Relaxed point defects in Lu3Au3Sb4 (P63mc)

Each is one defect in a periodic cell, named by the atoms that it adds and removes. Nearby atoms may have rearranged, and its site needn't be the most stable one. Unless it was free, the lattice is the bulk crystal's, which may come from another functional.

One interstitial H atom (Au18HLu18Sb24), relaxed in r2SCAN with the lattice free:
61
Lattice="-6.7435 -3.8937 -0.6822 6.7578 -3.9174 0.3409 2.2443 1.295 29.8638" pbc="T T T"
Sb -0.857 -5.694 0.002
Sb 3.66 -5.7 0.344
Sb 1.393 -1.805 0.343
Sb 1.154 -7.148 3.216
Sb -1.105 -3.242 3.217
Sb 3.393 -3.246 3.558
Au -3.418 -4.574 3.839
Au 1.082 -4.583 4.18
Au 5.585 -4.589 4.509
Lu -1.259 -5.937 5.17
Lu 3.245 -5.94 5.511
Lu 0.981 -2.032 5.511
Sb -3.66 -4.714 6.953
Sb 0.841 -4.723 7.294
Sb 5.34 -4.731 7.639
Au 0.77 -7.369 8.168
Au -1.487 -3.46 8.169
Au 3.013 -3.467 8.51
Lu 2.92 -6.128 9.697
Lu 0.662 -2.219 9.698
Lu 5.162 -2.227 10.039
Sb -1.716 -3.592 11.167
Sb 2.785 -3.599 11.509
Sb 7.286 -3.607 11.85
Lu 0.409 -4.972 12.967
Lu 4.909 -4.98 13.307
Lu 2.652 -1.07 13.309
Au -1.943 -3.723 14.16
Au 2.558 -3.731 14.501
Au 7.058 -3.739 14.842
Sb 2.5 -6.371 15.214
Sb 0.242 -2.461 15.214
Sb 4.742 -2.47 15.555
Sb 2.295 -6.489 18.105
Sb 0.024 -2.58 18.103
Sb 4.531 -2.599 18.445
Au -0.027 -5.223 18.811
Au 4.471 -5.233 19.191
Au 2.217 -1.322 19.152
Lu -2.375 -3.984 19.967
Lu 2.115 -3.975 20.308
Lu 6.636 -3.982 20.651
Sb -0.255 -5.355 21.801
Sb 1.989 -1.454 22.142
Sb 4.243 -5.364 22.197
Au -0.172 -2.896 22.988
Au 4.16 -2.612 23.329
Au 8.492 -2.911 23.643
Lu -2.698 -3.788 24.169
Lu 2.124 -4.353 24.51
Lu 5.989 -4.356 24.804
H 4.029 -5.488 24.989
Sb -0.366 -3.043 25.931
Sb 3.935 -2.706 26.272
Sb 8.238 -3.058 26.588
Lu 3.815 -5.612 27.815
Lu 1.547 -1.71 27.947
Lu 6.046 -1.716 28.288
Au -0.826 -3.043 28.943
Au 3.705 -3.105 29.284
Au 8.237 -3.059 29.624
